Relaxed structures: V3Bi on amorphous HfSiO4

The learned potential PET-MAD made the oxide and the electrode by melting and quenching. DFT then relaxed the atoms toward forces of 0.1 eV/Å.

A periodic stack of oxide and electrode (Bi16Hf19O76Si19V47), relaxed in r2SCAN:
177
Lattice="10.5 0 0 0 10.5 0 0 0 26.9493" pbc="T T T"
O 0.574 1.168 0.381
O 6.456 2.61 0.355
Si 9.616 1.96 0.5
O 1.626 9.178 0.596
O 5.323 9.305 0.552
Si 6.637 8.378 0.999
O 8.094 9.078 0.954
Hf 5.428 1.029 1.114
O 10.446 6.527 1.073
Hf 9.947 8.43 1.073
O 3.601 6.771 1.187
O 3.382 1.066 1.65
O 5.543 5.074 1.662
O 9.03 2.065 1.987
O 8.521 4.849 1.965
Hf 1.673 0.005 2.176
Hf 6.87 3.792 2.226
O 3.064 4.303 2.233
Si 4.079 5.579 2.15
O 6.779 0.445 2.328
Si 9.678 5.874 2.344
O 6.399 7.865 2.523
O 10.233 9.937 2.473
O 5.276 2.446 2.643
O 8.957 7.313 2.837
Hf 3.401 2.588 3.09
Hf 8.531 0.394 3.248
O 2.521 9.166 3.305
O 0.184 5.483 3.521
O 4.141 6.165 3.639
Si 7.586 7.821 3.638
O 1.623 1.401 3.685
O 6.689 4.253 4.167
O 7.974 9.249 4.205
O 7.233 6.763 4.778
O 8.827 1.417 4.901
Si 2.414 8.793 4.892
O 3.471 2.248 5.065
O 1.052 7.945 5.127
Si 3.826 6.293 5.207
Si 2.192 1.286 5.276
Si 6.597 5.371 5.32
Hf 0.608 6.036 5.357
O 3.645 7.895 5.47
O 2.468 5.516 5.639
O 2.474 10.238 5.644
O 9.833 4.104 5.705
O 5.118 5.657 5.93
O 1.077 1.822 6.291
Hf 9.704 2.202 6.418
O 7.457 4.977 6.634
Si 9.026 4.864 6.95
O 9.865 6.23 6.969
O 9.156 3.631 8.018
Bi 8.793 0.341 8.654
Bi 1.348 9.901 8.966
Bi 5.2 1.045 9.386
Bi 4.991 5.467 9.357
Bi 6.813 8.143 9.707
Bi 1.58 2.936 9.842
V 8.926 2.923 9.874
Bi 0.146 6.177 10.022
V 3.771 8.206 10.172
V 6.673 3.529 10.826
V 9.456 8.966 10.815
V 2.858 6.424 11.038
V 7.548 0.399 11.088
V 2.908 0.24 11.174
V 10.352 1.069 11.296
V 1.368 8.65 11.384
V 3.939 3.805 11.451
V 5.2 9.573 11.636
V 8.033 5.687 11.674
V 9.843 3.772 11.776
V 5.436 6.861 11.941
V 5.259 1.841 12.072
V 1.779 4.812 12.235
V 2.046 2.17 12.549
V 9.984 7.327 12.472
V 7.97 2.209 12.612
V 7.446 8.413 12.563
V 3.245 8.375 12.844
V 6.035 4.395 12.878
V 9.145 10.178 13.168
V 1.131 10.172 13.327
V 6.53 0.173 13.498
V 3.821 0.397 13.542
V 3.778 5.851 13.505
V 10.314 2.051 13.733
V 10.096 5.199 13.821
V 3.863 3.267 13.941
V 7.689 6.42 13.932
V 1.423 7.045 14.126
V 5.233 8.443 14.106
V 8.117 3.855 14.411
V 1.626 4.168 14.537
V 6.072 2.333 14.741
V 9.689 8.102 14.736
V 2.065 1.609 15.03
V 8.184 1.338 15.215
V 7.579 9.242 15.206
V 2.644 9.338 15.202
V 10.484 0.085 15.515
V 4.842 0.309 15.618
Bi 5.594 5.037 15.672
V 3.07 6.422 15.674
V 10.286 5.491 16.048
V 10.246 2.971 16.055
V 7.998 3.86 16.709
Bi 8.061 7.027 16.851
Bi 4.725 8.395 16.987
Bi 1.06 7.85 17.115
Bi 2.347 3.912 17.226
Bi 2.135 0.583 17.585
Bi 6.123 1.843 17.56
Bi 9.148 0.968 17.931
Bi 10.035 4.05 18.652
O 6.013 6.519 19.497
O 7.023 9.274 19.459
Si 6.772 7.788 20.087
O 8.194 7.295 20.745
O 4.491 0.511 20.751
O 2.824 6.188 20.763
O 5.37 4.189 20.936
O 10.046 9.289 20.934
Hf 6.284 10.314 20.975
Hf 4.758 6.091 21.083
O 0.22 6.753 21.107
Si 9.566 7.819 21.345
O 5.691 8.216 21.291
O 6.91 1.783 21.485
Si 1.511 5.951 21.667
O 2.154 10.29 21.653
O 1.105 4.417 21.838
Si 3.412 0.764 21.904
Si 6.26 3.303 21.912
O 10.431 1.666 22.114
O 2.88 2.26 22.092
O 7.76 3.942 22.226
Hf 0.415 10.219 22.43
O 7.588 9.83 22.468
Hf 8.641 2.288 22.76
O 4.645 6.003 23.041
O 9.392 8.072 23.065
Hf 1.421 3.026 23.175
O 1.757 6.545 23.194
O 4.18 0.327 23.329
O 5.557 3.055 23.349
Si 7.853 8.675 23.558
O 7.059 7.325 23.778
O 9.827 3.391 24.042
O 1.175 9.179 23.997
O 9.899 0.485 24.396
O 7.584 1.656 24.438
O 2.342 4.132 24.47
Hf 3.358 5.798 24.509
O 2.066 1.331 24.593
Hf 0.465 7.322 24.671
Si 3.599 0.715 24.785
O 7.799 9.497 24.97
Si 8.453 0.462 25.151
O 9.87 5.749 25.19
Hf 5.986 3.036 25.284
Si 9.263 4.271 25.323
O 7.611 4.457 25.281
Hf 6.341 6.286 25.285
O 4.61 7.319 25.423
O 4.97 4.74 25.493
O 4.679 1.489 25.727
O 2.117 7.048 25.717
O 3.142 9.948 25.71
Hf 1.058 10.303 25.737
O 10.205 8.69 26.019
O 9.652 3.371 26.629
O 8.636 0.885 26.672
Hf 3.499 8.176 26.829
O 6.832 7.117 26.939

A periodic stack of oxide and electrode (Bi16Hf19O76Si19V47), relaxed in r2SCAN:
177
Lattice="10.5 0 0 0 10.5 0 0 0 27.0856" pbc="T T T"
Hf 9.938 3.85 0.146
O 2.495 9.637 0.305
O 1.47 3.751 0.375
O 5.163 0.015 0.5
O 3.998 4.416 0.503
O 8.916 0.119 0.553
O 3.381 1.83 0.988
O 7.65 7.99 1.012
Si 2.86 3.415 1.089
O 2.108 6.764 1.111
Hf 5.865 8.663 1.083
Hf 1.262 8.537 1.368
O 9.999 2.276 1.618
Hf 8.684 6.463 1.653
Si 9.716 0.721 1.824
O 5.913 3.051 1.896
Hf 5.09 1.341 2.135
O 9.601 4.634 2.089
O 7.001 5.526 2.213
O 0.531 10.37 2.203
O 6.511 10.374 2.599
O 2.813 3.604 2.685
O 10.078 7.674 2.674
O 4.915 8.005 2.665
Si 6.481 4.19 2.951
O 8.88 0.766 3.246
O 2.587 9.176 3.191
Hf 9.614 3.263 3.613
O 7.676 3.384 3.662
Si 3.867 8.309 3.806
Si 7.618 10.329 3.789
O 4.422 1.295 3.97
O 5.324 4.547 4.042
O 8.101 8.797 3.989
O 1.132 2.044 4.085
Si 2.028 3.455 4.068
O 0.856 4.565 4.161
Si 9.575 8.128 4.19
Hf 1.422 10.497 4.24
O 3.214 7.021 4.526
O 0.031 9.273 4.785
O 4.57 9.209 4.986
O 7.122 0.514 5.143
O 9.465 6.781 5.055
O 3.115 3.549 5.238
Si 4.619 4.186 5.457
O 9.511 3.667 5.555
Hf 5.378 1.163 5.703
O 2.379 10.215 5.903
Hf 10.417 5.326 5.965
Si 3.165 6.599 6.112
O 5.451 3.038 6.225
O 4.375 5.535 6.321
O 1.726 5.992 6.428
Si 3.718 9.444 6.404
O 3.459 7.963 6.98
O 4.636 0.022 7.155
Bi 9.289 5.423 8.801
Bi 1.589 3.304 9.115
Bi 8.037 8.765 9.199
Bi 6.003 5.615 9.3
Bi 2.373 6.629 9.588
Bi 0.272 0.319 10.144
Bi 7.322 2.519 10.133
V 10.257 7.366 10.529
Bi 4.161 2.141 10.702
Bi 4.666 9.446 11.118
V 0.451 4.802 11.161
V 8.416 4.795 11.339
V 7.428 7.143 11.406
V 3.107 4.667 11.451
V 1.574 8.779 11.548
V 4.737 6.66 11.682
V 9.094 9.005 11.777
V 1.44 2.614 11.885
V 9.463 2.204 12.031
V 5.668 4.54 12.001
V 2.034 6.686 12.413
V 9.877 6.632 12.595
V 2.592 0.463 12.877
V 0.107 0.214 13.106
Bi 7.597 0.276 13.214
V 7.153 3.061 13.242
V 3.702 3.095 13.389
V 6.06 8.164 13.436
V 3.39 8.454 13.414
V 9.594 4.029 13.483
V 7.301 5.72 13.515
V 1.564 4.825 13.635
V 0.741 8.447 13.902
V 4.281 5.928 13.96
V 4.845 10.46 14.057
V 1.234 2.265 14.275
V 8.488 8.171 14.289
V 9.183 2.072 14.911
V 5.492 4.07 14.895
V 9.483 6.203 14.992
V 6.289 1.741 15.244
V 3.722 1.686 15.281
V 2.205 6.841 15.298
V 2.248 9.848 15.376
V 4.499 8.212 15.514
V 7.874 4.013 15.629
V 9.816 10.182 15.59
V 2.859 4.122 15.681
V 6.703 6.648 15.718
V 6.826 9.549 15.672
V 0.175 4.357 15.8
V 0.309 7.698 16.456
V 4.483 5.793 16.568
V 4.752 0.08 16.724
Bi 1.34 1.815 16.993
V 8.615 8.39 17.125
V 2.832 8.314 17.259
Bi 8.038 1.228 17.415
Bi 4.974 3.042 17.535
V 0.322 9.822 17.504
Bi 8.85 5.686 17.692
Bi 1.904 5.683 17.941
Bi 5.744 8.168 18.026
O 9.43 9.081 18.816
O 0.193 0.304 20.191
Si 10.246 9.236 20.177
O 0.981 8.207 20.387
O 10.132 2.822 20.98
O 9.965 5.585 21.011
O 4.858 2.269 21.077
O 7.707 4.043 21.092
O 2.108 1.865 21.209
Si 0.515 1.485 21.271
Si 9.28 4.162 21.439
O 9.388 8.712 21.527
Si 3.591 1.623 21.835
Hf 5.936 3.722 21.928
Hf 0.497 7.026 21.896
O 3.725 0.016 22.083
O 4.646 5.183 22.22
O 2.459 7.659 22.615
O 0.113 0.685 22.655
O 1.384 5.334 22.964
O 9.437 4.22 23.077
O 3.732 2.393 23.285
Hf 3.34 5.968 23.43
Hf 8.659 8.913 23.355
O 7.041 10.096 23.421
Hf 3.46 9.211 23.467
O 7.455 7.36 23.631
O 1.075 2.826 23.683
O 6.558 3.444 23.744
Si 0.395 4.25 23.764
O 10.216 7.541 23.804
O 4.744 7.546 23.994
Hf 0.735 1.05 24.495
O 2.141 10.056 24.626
Si 6.239 7.292 24.705
Si 3.567 2.878 24.814
O 4.762 10.31 24.831
O 3.469 4.501 24.857
O 9.468 10.116 24.92
Si 6.384 10.175 24.885
O 0.199 4.754 25.285
O 2.269 6.779 25.297
O 6.161 5.855 25.438
O 2.43 1.933 25.535
Hf 6.384 3.856 25.63
Hf 0.282 6.859 25.632
O 6.588 8.682 25.598
O 7.248 0.766 25.749
O 4.862 2.472 25.723
O 9.922 1.827 25.922
Si 8.838 0.6 26.091
Hf 3.523 0.424 26.466
O 8.011 3.555 26.584
Hf 3.392 6.173 26.897
O 0.126 8.33 26.886
O 9.498 5.928 27.007
O 4.723 7.529 27.035

A periodic stack of oxide and electrode (Bi16Hf19O76Si19V47), relaxed in r2SCAN:
177
Lattice="10.5 0 0 0 10.5 0 0 0 26.5489" pbc="T T T"
O 5.014 10.237 0.165
Hf 0.511 2.709 0.396
O 9.104 2.429 0.55
O 2.537 6.043 0.475
Hf 9.856 7.145 0.98
Si 1.578 9.81 0.993
O 7.478 10.39 1.034
O 4.674 7.854 1.31
O 0.709 8.495 1.303
Si 4.502 9.456 1.492
O 0.675 0.612 1.563
O 8.273 7.86 1.687
O 2.961 9.79 1.839
O 6.933 3.361 2.013
Hf 3.631 6.394 1.998
O 1.53 3.215 2.059
O 4.161 4.243 2.069
O 10.146 5.576 2.181
Si 5.695 4.14 2.71
Si 2.931 3.243 2.767
Hf 7.583 9.369 2.796
O 5.426 9.893 2.753
O 3.739 1.875 2.926
O 5.856 5.748 2.999
Si 10.489 0.593 3.127
O 9.42 9.914 3.275
O 9.719 1.99 3.393
O 2.494 7.144 3.375
Si 9.879 5.633 3.761
Hf 7.926 2.585 3.885
O 7.048 0.857 3.963
O 8.271 5.4 4.035
O 1.241 0.416 4.127
Hf 4.96 0.944 4.138
O 5.74 3.336 4.123
O 2.777 4.107 4.133
O 7.036 7.854 4.156
Si 6.867 6.285 4.28
O 10.455 7.061 4.297
O 0.158 4.471 4.611
Si 1.53 7.301 4.682
O 3.717 10.135 4.828
Si 1.66 4.513 5.255
Si 2.167 10.211 5.264
O 1.647 8.688 5.47
O 6.196 5.591 5.597
O 1.956 6.06 5.651
O 7.677 2.981 5.799
O 4.666 2.031 5.934
Hf 5.953 3.716 6.261
O 1.931 3.546 6.489
O 2.127 0.622 6.596
Hf 3.121 2.189 7.253
O 4.685 3.53 8.018
Bi 1.391 6.769 8.719
Bi 4.54 6.934 8.677
Bi 6.87 10.436 8.819
Bi 8.092 3.655 9.289
V 5.585 2.407 9.404
Bi 3.627 0.108 9.538
Bi 9.935 0.291 9.614
Bi 1.399 2.915 9.672
Bi 8.054 7.178 9.702
V 4.009 4.231 9.984
V 10.314 5.157 10.55
V 0.303 8.394 10.623
V 3.021 8.267 10.735
V 5.57 8.769 10.876
V 5.442 5.933 11.088
V 2.335 6 11.344
V 5.941 0.763 11.382
V 3.8 2.23 11.363
V 7.961 9.65 11.51
V 9.483 2.542 11.615
V 6.203 3.387 11.582
V 8.132 5.097 11.744
V 1.536 0.683 11.759
V 1.729 3.605 12.239
V 9.794 7.367 12.245
V 7.033 7.443 12.442
V 3.706 10.207 12.603
V 1.723 8.413 12.68
V 10.062 10.141 12.73
V 3.97 4.524 12.815
V 4.36 7.289 12.91
V 10.418 4.859 12.952
V 7.998 0.983 13.365
V 5.881 9.535 13.408
V 6.209 5.311 13.466
V 5.502 1.68 13.552
V 2.864 2.047 13.745
V 8.163 3.604 13.711
V 0.029 2.226 13.772
V 1.998 6.219 13.833
V 8.61 6.301 14.062
V 8.345 8.922 14.104
V 1.531 10.466 14.183
V 0.284 8.144 14.7
V 3.277 8.406 14.769
V 1.958 4.03 14.864
V 6.245 7.463 14.949
V 5.41 3.369 14.989
V 3.996 0.446 15.205
V 4.334 5.672 15.179
V 10.141 4.685 15.336
V 9.734 0.152 15.443
V 8.413 2.381 15.565
V 7.231 4.969 15.807
V 0.848 1.991 15.897
Bi 6.748 0.033 15.953
Bi 1.901 6.4 16.692
Bi 8.783 7.294 16.714
Bi 1.802 9.821 16.882
Bi 3.334 2.878 17.014
Bi 5.385 6.798 17.519
Bi 6.444 3.313 17.825
Bi 9.712 3.499 17.789
O 0.767 5.699 19.815
O 0.068 8.653 19.854
Si 0.109 7.091 20.319
O 9.043 6.722 20.448
O 5.557 10.09 20.416
O 2.872 0.642 20.45
O 8.227 9.925 20.46
O 0.211 0.521 20.818
O 1.361 2.914 20.909
Si 9.795 9.686 20.896
O 3.532 8.618 21.125
Si 4.033 10.143 21.06
Si 1.573 1.333 21.171
Si 6.862 9.458 21.206
O 6.286 5.006 21.442
Hf 0.904 4.731 21.622
O 6.799 7.863 21.61
O 0.993 7.148 21.75
O 9.031 4.078 21.77
O 2.863 5.375 21.817
Hf 7.906 5.972 21.834
O 7.377 1.967 22.363
O 9.646 9.039 22.389
Hf 4.629 4.679 22.459
O 4.216 0.24 22.563
O 4.899 2.789 22.565
Hf 3.026 7.462 22.65
Si 8.568 2.904 22.797
O 6.658 9.938 22.779
O 1.792 1.255 22.854
O 9.852 1.975 23.096
O 9.87 5.947 23.091
O 4.792 6.591 23.197
O 1.733 9.065 23.318
Hf 5.817 1.287 23.373
O 1.229 3.805 23.573
Hf 0.141 7.827 23.6
Si 0.79 2.243 23.741
Hf 6.129 8.096 23.717
O 7.467 6.5 23.834
O 4.184 8.759 24.13
O 1.833 6.66 24.186
O 8.17 3.591 24.296
Hf 2.936 10.314 24.303
O 3.888 4.353 24.489
O 4.07 1.56 24.781
Hf 8.909 5.46 24.905
O 0.833 1.702 25.236
O 6.811 1.162 25.305
Hf 2.067 5.078 25.337
O 6.844 8.976 25.342
Si 4.044 3.026 25.495
O 9.804 7.257 25.476
O 0.188 4.552 25.959
O 1.985 9.936 26.007
Si 6.611 10.3 26.238
O 2.643 3.249 26.285
O 5.397 3.253 26.31
Hf 7.413 3.116 26.398
O 7.872 5.049 26.494

A periodic stack of oxide and electrode (Bi16Hf19O76Si19V47), relaxed in r2SCAN:
177
Lattice="10.5 0 0 0 10.5 0 0 0 26.5356" pbc="T T T"
O 9.037 2.303 0.141
O 3.623 3.451 0.258
Si 0.074 1.921 0.374
O 9.469 6.863 0.53
O 0.164 0.3 0.555
O 3.188 10.343 0.668
Hf 4.677 1.646 0.819
O 6.377 2.639 0.776
O 1.445 4.924 0.798
Si 7.903 2.938 1.106
O 8.21 4.491 1.252
Hf 0.699 6.68 1.283
O 6.62 7.505 1.389
O 9.059 9.143 1.67
O 0.611 2.505 1.813
O 3.515 5.637 1.941
O 1.248 8.843 1.868
Si 10.417 9.91 1.882
Si 2.832 9.509 2.027
O 5.92 0.376 2.147
Hf 2.483 3.643 2.138
Hf 8.183 6.228 2.171
O 3.968 8.415 2.198
O 3.496 2.031 2.355
O 8.205 2.053 2.564
O 10.073 6.187 2.946
Si 6.866 1.183 3.199
O 10.418 0.264 3.262
Hf 5.666 8.409 3.28
O 2.617 10.295 3.44
Si 3.593 5.925 3.569
Hf 10.264 2.454 3.724
O 1.108 3.974 3.695
O 7.369 5.145 3.651
O 7.681 7.753 3.753
O 3.559 4.321 4.012
O 2.126 6.541 3.971
O 4.901 6.741 4.006
O 6.116 2.298 4.063
O 7.519 0.052 4.176
O 4.847 9.546 4.652
O 9.382 3.929 4.81
Hf 0.48 5.671 4.804
Si 3.506 10.411 4.868
O 10.156 8.261 4.959
O 1.045 1.757 5.069
Si 7.989 4.777 5.064
Si 8.58 7.808 5.114
Hf 0.54 10.161 5.151
O 3.852 1.429 5.295
Hf 2.621 3.255 5.547
O 8.788 6.215 5.602
Si 7.826 10.46 5.809
O 2.346 9.822 5.857
O 9.386 0.402 5.957
Hf 5.724 2.502 5.976
O 7.031 4.037 6.091
O 7.793 8.834 6.106
O 1.439 4.714 6.181
O 6.789 0.9 6.586
O 4.163 3.519 6.668
Bi 4.128 8.938 8.206
Bi 10.279 7.634 8.939
Bi 2.706 1.19 9.144
Bi 10.304 4.405 9.255
Bi 6.312 4.865 9.339
Bi 9.999 0.451 9.618
Bi 6.737 8.467 9.859
V 1.964 8.868 9.897
Bi 3.354 4.495 10.375
Bi 6.197 1.75 10.453
V 4.105 7.32 10.491
V 8.448 6.094 10.569
V 1.715 6.604 10.904
V 4.33 10.046 11.077
V 0.849 2.863 11.274
V 8.269 3.719 11.316
V 1.719 0.216 11.62
V 10.479 8.709 11.725
V 7.663 10.274 11.736
V 6.111 6.185 11.827
V 3.547 2.069 11.852
V 10.09 5.72 12.097
V 9.839 0.878 12.327
V 8.253 7.718 12.334
V 2.781 8.634 12.316
V 5.453 3.777 12.41
V 3.902 6.321 12.733
V 5.529 8.754 12.677
V 1.973 4.405 13.046
V 7.772 2.077 13.229
V 9.944 3.356 13.225
V 5.698 0.987 13.347
V 7.782 5.05 13.418
V 1.34 7.027 13.399
V 1.518 1.779 13.455
V 3.556 0.083 13.842
V 8.17 9.785 13.891
V 0.998 9.66 14.093
V 3.67 2.865 14.313
V 6.455 7.347 14.274
V 9.407 7.593 14.429
V 5.065 5.132 14.488
V 10.291 5.425 14.585
V 3.574 7.862 14.667
V 6.342 3.245 14.814
V 9.889 1.27 14.884
V 2.461 5.574 15.247
V 5.526 9.581 15.299
V 1.006 3.492 15.423
V 8.8 3.549 15.543
V 7.435 1.059 15.727
V 7.566 5.672 15.728
V 1.917 1.366 15.803
V 1.024 7.717 15.756
V 4.848 1.279 15.911
V 10.261 9.84 16.104
Bi 7.813 8.709 16.631
Bi 2.983 9.591 16.7
Bi 4.976 6.707 16.845
Bi 3.42 3.537 17.113
Bi 10.28 5.477 17.297
Bi 10.09 1.888 17.614
Bi 6.762 3.152 17.574
O 10.424 8.206 19.565
O 8.142 9.627 20.121
O 6.537 1.17 20.256
O 4.662 3.047 20.378
Si 9.614 9.243 20.556
O 0.337 5.763 20.888
Si 0.494 7.331 20.862
O 1.578 3.112 21.032
Si 6.966 10.319 21.015
Si 6.002 2.477 21.056
O 5.727 9.263 21.109
O 0.044 10.393 21.147
O 7.188 3.528 21.375
O 1.765 8.073 21.474
O 3.006 0.547 21.658
Hf 3.293 2.499 21.736
O 9.653 8.011 21.78
O 3.072 5.007 22.08
Hf 1.06 4.5 22.268
Hf 1.599 9.953 22.305
O 4.513 7.26 22.384
O 7.473 0.147 22.516
Si 5.621 8.433 22.499
O 5.394 2.037 22.562
O 7.061 7.805 22.824
Si 4.118 5.814 22.97
Hf 7.14 4.076 23.26
O 0.007 3.225 23.434
O 5.391 4.988 23.455
O 8.575 5.359 23.503
Hf 8.808 7.27 23.53
O 2.51 2.975 23.62
O 0.699 6.449 23.692
O 5.112 9.507 23.66
O 1.122 0.69 23.819
Hf 6.493 0.851 24.12
Si 1.117 2.272 24.128
O 2.318 8.718 24.116
O 3.23 6.156 24.389
O 7.304 2.581 24.466
Si 1.858 7.18 24.506
O 9.677 8.568 24.784
Hf 3.828 9.627 25.247
O 4.734 0.909 25.407
O 7.306 7.388 25.461
O 7.394 10.312 25.586
O 1.045 2.407 25.759
O 4.812 8.213 26.082
O 1.917 7.152 26.153
Hf 8.48 8.864 26.242
Hf 3.435 5.357 26.407
O 5.365 5.713 26.369
Si 6.009 7.173 26.409

A periodic stack of oxide and electrode (Bi16Hf19O76Si19V47), relaxed in r2SCAN:
177
Lattice="10.5 0 0 0 10.5 0 0 0 28.0682" pbc="T T T"
O 9.787 7.43 0.077
Hf 8.002 5.827 0.344
O 1.077 9.655 0.322
O 9.832 2.669 0.417
O 3.973 8.133 0.639
O 6.605 4.485 0.687
Si 5.326 3.546 0.963
O 3.893 4.427 1.11
O 9.024 10.341 1.405
Hf 0.552 6.459 1.651
O 7.177 7.091 1.835
O 2.666 6.367 1.863
Si 1.31 9.711 1.939
Hf 7.433 9.084 2.021
Hf 9.537 1.716 2.06
O 9.339 5.513 2.086
O 5.583 9.64 2.136
Si 4.193 8.771 2.187
O 5.405 2.784 2.364
O 1.333 4.343 2.408
Si 2.89 4.839 2.41
O 0.425 8.423 2.428
O 2.849 9.662 2.368
O 0.726 0.602 2.594
O 7.733 1.792 2.759
O 4.357 7.737 3.385
Si 6.609 2.726 3.473
O 7.163 4.241 3.698
O 8.428 8.38 3.684
O 10.172 2.611 3.837
O 3.614 4.561 3.792
Hf 7.543 6.186 3.768
O 0.883 6.456 3.76
Hf 0.084 4.633 4.135
Hf 10.212 7.931 4.508
Hf 0.996 1.216 4.617
O 2.812 1.669 4.554
O 1.047 9.601 4.749
O 6.083 1.986 4.792
O 9.211 5.998 4.862
O 6.351 6.821 5.111
O 1.506 4.236 5.389
Si 3.12 4.616 5.393
Hf 4.604 7.625 5.398
O 4.143 9.804 5.392
Hf 4.387 1.627 5.724
O 3.373 6.144 5.816
O 3.954 3.509 6.198
Si 0.835 9.65 6.448
O 0.434 0.729 6.475
O 10.263 8.441 6.464
Si 3.817 9.692 7.027
O 2.209 9.382 7.232
O 4.628 8.339 7.322
O 4.21 0.691 7.494
Bi 4.389 5.767 9.602
Bi 7.19 9.288 9.558
Bi 1.223 6.589 9.694
Bi 7.73 5.863 9.785
Bi 10.003 2.866 9.89
Bi 6.277 2.068 10.238
Bi 0.284 9.941 10.261
Bi 3.75 9.213 10.625
Bi 2.787 2.688 10.784
V 8.932 8.06 11.45
V 5.866 7.492 11.546
V 8.375 0.628 11.714
V 10.122 5.774 11.689
V 5.653 4.588 11.831
V 8.176 3.61 11.925
V 3.331 6.397 12.195
V 6.181 10.062 12.174
V 1.349 7.955 12.305
V 0.029 1.53 12.405
V 0.66 3.816 12.379
V 4.231 1.069 12.634
V 7.652 6.136 12.598
V 2.057 10.419 12.658
V 10.088 9.607 13.044
V 6.419 1.962 13.107
V 4.093 8.693 13.499
V 3.903 4.378 13.581
V 2.361 2.377 13.7
V 7.243 8.453 13.738
V 1.412 5.569 13.824
V 5.451 6.435 13.775
V 9.754 7.308 13.788
V 9.317 4.835 13.919
V 8.825 2.458 14.05
V 6.767 4.182 14.124
V 8.211 0.193 14.257
V 5.593 10.442 14.712
V 0.47 0.642 14.817
V 3.031 0.246 14.923
V 1.367 8.434 14.859
V 4.586 2.533 15.009
V 0.498 3.314 15.063
V 3.254 6.733 15.092
V 7.692 6.46 15.19
V 9.599 8.851 15.739
V 6.86 2.01 15.838
V 10.469 5.939 15.813
V 5.635 7.889 15.902
V 2.748 4.385 15.993
V 5.477 5.094 15.971
V 8.469 4.074 16.168
V 9.392 1.438 16.309
V 2.414 2.135 16.409
V 3.54 9.002 16.417
V 7.366 9.582 16.371
V 4.844 0.544 16.849
Bi 1.087 10.36 17.482
Bi 0.385 3.747 17.835
Bi 8.184 6.935 17.806
Bi 1.216 7.261 17.812
Bi 4.869 3.091 17.87
Bi 4.24 6.494 18.01
Bi 5.617 9.267 18.688
O 9.653 9.511 20.851
O 4.892 5.834 21.142
O 7.685 7.463 21.103
O 1.485 1.133 21.507
Si 8.955 8.293 21.658
O 3.168 3.245 21.763
Hf 10.202 0.532 22.015
O 7.607 4.416 21.971
O 9.183 2.208 22.105
Hf 6.621 6.094 22.083
O 10.071 7.235 22.155
Si 2.688 1.815 22.331
Hf 3.53 5.087 22.292
O 1.879 6.081 22.359
O 3.976 0.842 22.494
O 10.194 4.609 22.591
Si 8.87 3.687 22.668
Si 0.36 6.06 22.91
O 8.434 9.166 22.98
O 5.867 9.118 23.513
O 5.001 5.66 23.679
O 7.325 6.914 23.783
O 0.146 10.447 23.805
Hf 5.182 0.378 23.924
O 6.706 1.569 23.938
O 2.155 2.023 23.881
Si 7.31 8.5 23.944
O 8.443 3.545 24.276
O 3.201 4.277 24.493
O 0.379 6.253 24.52
Si 7.139 2.772 24.929
Si 2.198 3.081 25.084
O 5.814 3.688 25.141
Si 4.695 4.843 25.052
Si 0.527 10.117 25.31
O 0.721 3.496 25.503
O 7.59 8.941 25.49
O 2.116 10.072 25.541
O 4.617 0.759 25.788
O 10.424 8.668 25.909
O 7.779 2.362 26.342
O 10.173 0.573 26.379
Hf 0.36 6.675 26.41
O 2.926 2.626 26.45
O 4.414 5.506 26.472
O 5.157 8.695 26.45
Hf 9.608 3.106 26.603
O 2.318 7.547 26.659
Si 6.701 8.374 26.745
Si 4.061 1.646 27.047
O 9.315 5.074 26.966
Hf 3.339 9.367 26.953
O 6.993 6.827 27.052
Hf 9.636 9.539 27.675
O 5.158 2.553 27.785
O 1.356 5.659 27.909
Hf 3.306 6.321 27.915
O 3.483 0.523 28.032
O 7.494 9.166 27.967
